Relaxed surfaces of PtIr3Sn4 (P21/c)

Miller indices refer to the conventional cell with roughly a = 13.9 Å, b = 5.6 Å, c = 8.1 Å, beta = 90.2°. A slab's termination, or an adsorbate's site, needn't be the most stable one. Unless it was free, the lattice is the bulk crystal's, which may come from another functional.

A (100) slab (12 Ir, 4 Pt and 16 Sn atoms), relaxed in RPBE:
32
Lattice="5.6512 0 0 0 8.2246 0 0 0 27.2557" pbc="T T F"
Sn 1.418 3.06 7.357
Sn 1.407 7.172 7.357
Pt 5.559 1.006 8.331
Pt 2.918 5.119 8.331
Ir 2.807 1.002 8.36
Ir 0.019 5.114 8.36
Sn 4.237 3.06 9.559
Sn 4.239 7.172 9.559
Sn 1.451 1.004 10.686
Sn 1.375 5.116 10.686
Ir 0.011 3.037 11.878
Ir 2.808 3.083 11.878
Ir 2.815 7.15 11.878
Ir 0.017 7.195 11.878
Sn 4.223 1.004 13.017
Sn 4.254 5.116 13.017
Sn 1.397 3.06 14.239
Sn 1.428 7.173 14.239
Ir 2.837 1.027 15.378
Ir 5.634 0.981 15.378
Ir 2.843 5.094 15.378
Ir 5.64 5.139 15.378
Sn 4.276 3.06 16.57
Sn 4.2 7.173 16.57
Sn 1.412 1.004 17.697
Sn 1.414 5.117 17.697
Pt 2.733 3.058 18.925
Ir 5.632 3.063 18.895
Pt 0.092 7.17 18.925
Ir 2.845 7.175 18.895
Sn 4.244 1.005 19.899
Sn 4.233 5.117 19.899

A (100) slab with H added as an adsorbate (1 H, 24 Ir, 8 Pt and 32 Sn atoms), relaxed in RPBE with the first 32 atoms held:
65
Lattice="5.6512 8.2246 0 -5.6512 8.2246 0 0 0 27.2557" pbc="T T F"
Sn 1.418 3.06 6.107
Sn -4.244 7.172 6.107
Sn 1.407 7.172 6.107
Sn 1.418 11.284 6.107
Pt -0.092 1.006 7.081
Pt -2.733 5.119 7.081
Ir 0.019 5.114 7.11
Pt 2.918 5.119 7.081
Ir -2.845 9.226 7.11
Pt -0.092 9.231 7.081
Ir 2.807 9.226 7.11
Ir 0.019 13.338 7.11
Sn -1.414 3.06 8.309
Sn -1.412 7.172 8.309
Sn 4.239 7.172 8.309
Sn -1.414 11.285 8.309
Sn 1.375 5.116 9.436
Sn -4.2 9.229 9.436
Sn 1.451 9.229 9.436
Sn 1.375 13.341 9.436
Ir 0.011 3.037 10.628
Ir -2.837 7.15 10.628
Ir 2.815 7.15 10.628
Ir 0.017 7.195 10.628
Ir -2.843 11.308 10.628
Ir 0.011 11.262 10.628
Ir 2.808 11.308 10.628
Ir 0.017 15.42 10.628
Sn -1.397 5.116 11.767
Sn -1.428 9.229 11.767
Sn 4.223 9.229 11.767
Sn -1.397 13.341 11.767
Sn 1.398 3.059 12.979
Sn -4.226 7.176 12.987
Sn 1.425 7.165 12.987
Sn 1.397 11.283 12.983
Ir -0.016 0.99 14.13
Ir -2.813 5.093 14.121
Ir -0.011 5.127 14.131
Ir 2.841 5.085 14.127
Ir -0.014 9.205 14.126
Ir 2.833 9.249 14.123
Ir -2.816 9.257 14.128
Ir -0.01 13.36 14.128
Sn -1.375 3.059 15.32
Sn -1.452 7.17 15.314
Sn 4.199 7.171 15.314
Sn -1.379 11.282 15.322
Sn 1.42 5.085 16.446
Sn 1.413 9.228 16.447
Sn -4.237 9.256 16.446
Sn 1.42 13.34 16.447
Ir -2.802 7.191 17.64
Ir 2.848 7.157 17.639
Ir -0.023 11.286 17.629
Pt 2.766 11.281 17.647
Pt 0.099 7.147 17.655
Pt 0.1 15.412 17.655
Ir -0.024 3.062 17.777
Pt -2.866 11.279 17.798
Sn -1.45 5.139 18.682
Sn -1.349 9.201 18.688
Sn 4.213 9.204 18.679
Sn -1.364 13.365 18.687
H 1.316 3.06 18.867

A (100) slab with S added as an adsorbate (24 Ir, 8 Pt, 1 S and 32 Sn atoms), relaxed in RPBE with the first 32 atoms held:
65
Lattice="5.6512 8.2246 0 -5.6512 8.2246 0 0 0 27.2557" pbc="T T F"
Sn 1.418 3.06 6.107
Sn -4.244 7.172 6.107
Sn 1.407 7.172 6.107
Sn 1.418 11.284 6.107
Pt -0.092 1.006 7.081
Pt -2.733 5.119 7.081
Ir 0.019 5.114 7.11
Pt 2.918 5.119 7.081
Ir -2.845 9.226 7.11
Pt -0.092 9.231 7.081
Ir 2.807 9.226 7.11
Ir 0.019 13.338 7.11
Sn -1.414 3.06 8.309
Sn -1.412 7.172 8.309
Sn 4.239 7.172 8.309
Sn -1.414 11.285 8.309
Sn 1.375 5.116 9.436
Sn -4.2 9.229 9.436
Sn 1.451 9.229 9.436
Sn 1.375 13.341 9.436
Ir 0.011 3.037 10.628
Ir -2.837 7.15 10.628
Ir 2.815 7.15 10.628
Ir 0.017 7.195 10.628
Ir -2.843 11.308 10.628
Ir 0.011 11.262 10.628
Ir 2.808 11.308 10.628
Ir 0.017 15.42 10.628
Sn -1.397 5.116 11.767
Sn -1.428 9.229 11.767
Sn 4.223 9.229 11.767
Sn -1.397 13.341 11.767
Sn 1.397 3.058 12.971
Sn -4.218 7.164 12.996
Sn 1.433 7.177 12.995
Sn 1.405 11.283 12.983
Ir -0.01 0.995 14.117
Ir -2.802 5.08 14.129
Ir -0.005 5.12 14.119
Ir 2.837 5.077 14.114
Ir -0.015 9.218 14.125
Ir -2.82 9.264 14.116
Ir 2.845 9.261 14.131
Ir -0.01 13.347 14.128
Sn -1.443 7.173 15.295
Sn 4.207 7.167 15.295
Sn -1.333 3.058 15.383
Sn -1.385 11.282 15.352
Sn 1.403 5.062 16.444
Sn 1.414 9.212 16.441
Sn -4.252 9.278 16.444
Sn 1.42 13.354 16.441
Pt 0.09 7.115 17.635
Ir 2.841 7.115 17.603
Ir -2.809 7.231 17.603
Pt 0.091 15.446 17.635
Ir 0.015 11.285 17.651
Pt 2.756 11.281 17.66
Pt -2.837 11.278 17.784
Ir -0.018 3.059 17.948
Sn -1.539 5.174 18.708
Sn -1.303 9.185 18.707
Sn 4.122 9.167 18.704
Sn -1.315 13.38 18.703
S 1.427 3.066 19.703

A (100) slab with S added as an adsorbate (24 Ir, 8 Pt, 1 S and 32 Sn atoms), relaxed in RPBE with the first 32 atoms held:
65
Lattice="5.6512 8.2246 0 -5.6512 8.2246 0 0 0 27.2557" pbc="T T F"
Sn 1.418 3.06 6.107
Sn -4.244 7.172 6.107
Sn 1.407 7.172 6.107
Sn 1.418 11.284 6.107
Pt -0.092 1.006 7.081
Pt -2.733 5.119 7.081
Ir 0.019 5.114 7.11
Pt 2.918 5.119 7.081
Ir -2.845 9.226 7.11
Pt -0.092 9.231 7.081
Ir 2.807 9.226 7.11
Ir 0.019 13.338 7.11
Sn -1.414 3.06 8.309
Sn -1.412 7.172 8.309
Sn 4.239 7.172 8.309
Sn -1.414 11.285 8.309
Sn 1.375 5.116 9.436
Sn -4.2 9.229 9.436
Sn 1.451 9.229 9.436
Sn 1.375 13.341 9.436
Ir 0.011 3.037 10.628
Ir -2.837 7.15 10.628
Ir 2.815 7.15 10.628
Ir 0.017 7.195 10.628
Ir -2.843 11.308 10.628
Ir 0.011 11.262 10.628
Ir 2.808 11.308 10.628
Ir 0.017 15.42 10.628
Sn -1.397 5.116 11.767
Sn -1.428 9.229 11.767
Sn 4.223 9.229 11.767
Sn -1.397 13.341 11.767
Sn 1.395 3.072 12.99
Sn -4.227 7.159 12.985
Sn 1.421 7.174 12.988
Sn 1.39 11.288 12.998
Ir -0.013 0.974 14.11
Ir -2.807 5.095 14.126
Ir -0.016 5.149 14.128
Ir 2.85 5.102 14.135
Ir -2.822 9.244 14.105
Ir -0.024 9.196 14.139
Ir 2.838 9.251 14.117
Ir -0.017 13.368 14.136
Sn -1.368 3.056 15.303
Sn 4.195 7.184 15.336
Sn -1.383 11.274 15.324
Sn -1.469 7.179 15.373
Sn -4.216 9.215 16.426
Sn 1.419 9.24 16.439
Sn 1.409 5.132 16.456
Sn 1.416 13.37 16.471
Ir 0 3.04 17.603
Pt -2.898 11.266 17.648
Ir 0 11.323 17.63
Pt 2.76 11.296 17.649
Pt 0.073 7.21 17.693
Ir 2.826 7.191 17.661
Pt 0.046 15.423 17.676
Ir -2.846 7.151 17.755
Sn -1.436 13.345 18.645
Sn -1.354 5.096 18.667
Sn 4.225 9.258 18.679
Sn -1.217 9.3 18.866
S -3.224 8.268 19.823
